Relaxed crystal structures

Sr5V3O13 (P63/m), relaxed in r2SCAN+rVV10:
{"group": "P6_3/m", "cell": {"a": 10.013, "c": 7.403}, "sites": [["Sr", "4f", "1/3", "2/3", 0.0016], ["Sr", "6h", 0.0114, 0.2569, 0.25], ["V", "6h", 0.3998, 0.3661, 0.25], ["O", "2a", 0, 0, 0.25], ["O", "6h", 0.1631, 0.6794, 0.25], ["O", "6h", 0.5321, 0.1296, 0.25], ["O", "12i", 0.0952, 0.3436, 0.5664]]}

MnV2O5 (Cmcm), relaxed in r2SCAN+rVV10:
{"group": "Cmcm", "cell": {"a": 3.768, "b": 9.481, "c": 9.997}, "sites": [["Mn", "4c", 0, 0.1842, 0.25], ["V", "8f", 0, 0.1403, 0.5692], ["O", "4c", 0, 0.7772, 0.25], ["O", "8f", 0, 0.0377, 0.113], ["O", "8f", 0, 0.3064, 0.0621]]}

MnV2O5 (Cmcm), relaxed in r2SCAN+rVV10:
{"group": "Cmcm", "cell": {"a": 3.633, "b": 10.149, "c": 11.166}, "sites": [["Mn", "4c", 0, 0.8966, 0.25], ["V", "8f", 0, 0.2006, 0.0966], ["O", "8f", 0, 0.0432, 0.1267], ["O", "8f", 0, 0.2343, 0.5762], ["O", "4c", 0, 0.2967, 0.25]]}

MnV2O5 (Cmcm), relaxed in r2SCANh:
{"group": "Cmcm", "cell": {"a": 3.645, "b": 10.228, "c": 11.176}, "sites": [["Mn", "4c", 0, 0.8973, 0.25], ["V", "8f", 0, 0.2019, 0.0968], ["O", "8f", 0, 0.0468, 0.1265], ["O", "8f", 0, 0.2346, 0.5757], ["O", "4c", 0, 0.2968, 0.25]]}

Na2VO3 (Pnma), relaxed in r2SCAN+rVV10:
{"group": "Pnma", "cell": {"a": 5.265, "b": 9.138, "c": 5.954}, "sites": [["Na", "8d", 0.234, 0.0799, 0.1052], ["V", "4c", 0.2806, 0.25, 0.6451], ["O", "4c", 0.3635, 0.25, 0.3708], ["O", "8d", 0.0097, 0.1144, 0.7154]]}

Na2VO3 (C2/m), relaxed in r2SCAN+rVV10:
{"group": "C2/m", "cell": {"a": 5.189, "b": 9.23, "c": 5.559, "beta": 107.8}, "sites": [["V", "4g", 0, 0.1611, 0], ["Na", "2b", 0, 0.5, 0], ["Na", "2c", 0, 0, 0.5], ["Na", "4h", 0, 0.6582, 0.5], ["O", "4i", 0.1981, 0, 0.2044], ["O", "8j", 0.2738, 0.3155, 0.2018]]}

YVO3 (Pnma), relaxed in r2SCAN+rVV10:
{"group": "Pnma", "cell": {"a": 5.661, "b": 7.506, "c": 5.24}, "sites": [["Y", "4c", 0.0713, 0.25, 0.4806], ["V", "4a", 0, 0, 0], ["O", "4c", 0.4566, 0.25, 0.6129], ["O", "8d", 0.1902, 0.5557, 0.6941]]}

MgV2O5 (Cmcm), relaxed in r2SCAN+rVV10:
{"group": "Cmcm", "cell": {"a": 3.664, "b": 9.938, "c": 10.972}, "sites": [["Mg", "4c", 0, 0.1121, 0.25], ["V", "8f", 0, 0.1995, 0.5969], ["O", "4c", 0, 0.6985, 0.25], ["O", "8f", 0, 0.0397, 0.6266], ["O", "8f", 0, 0.2369, 0.0783]]}
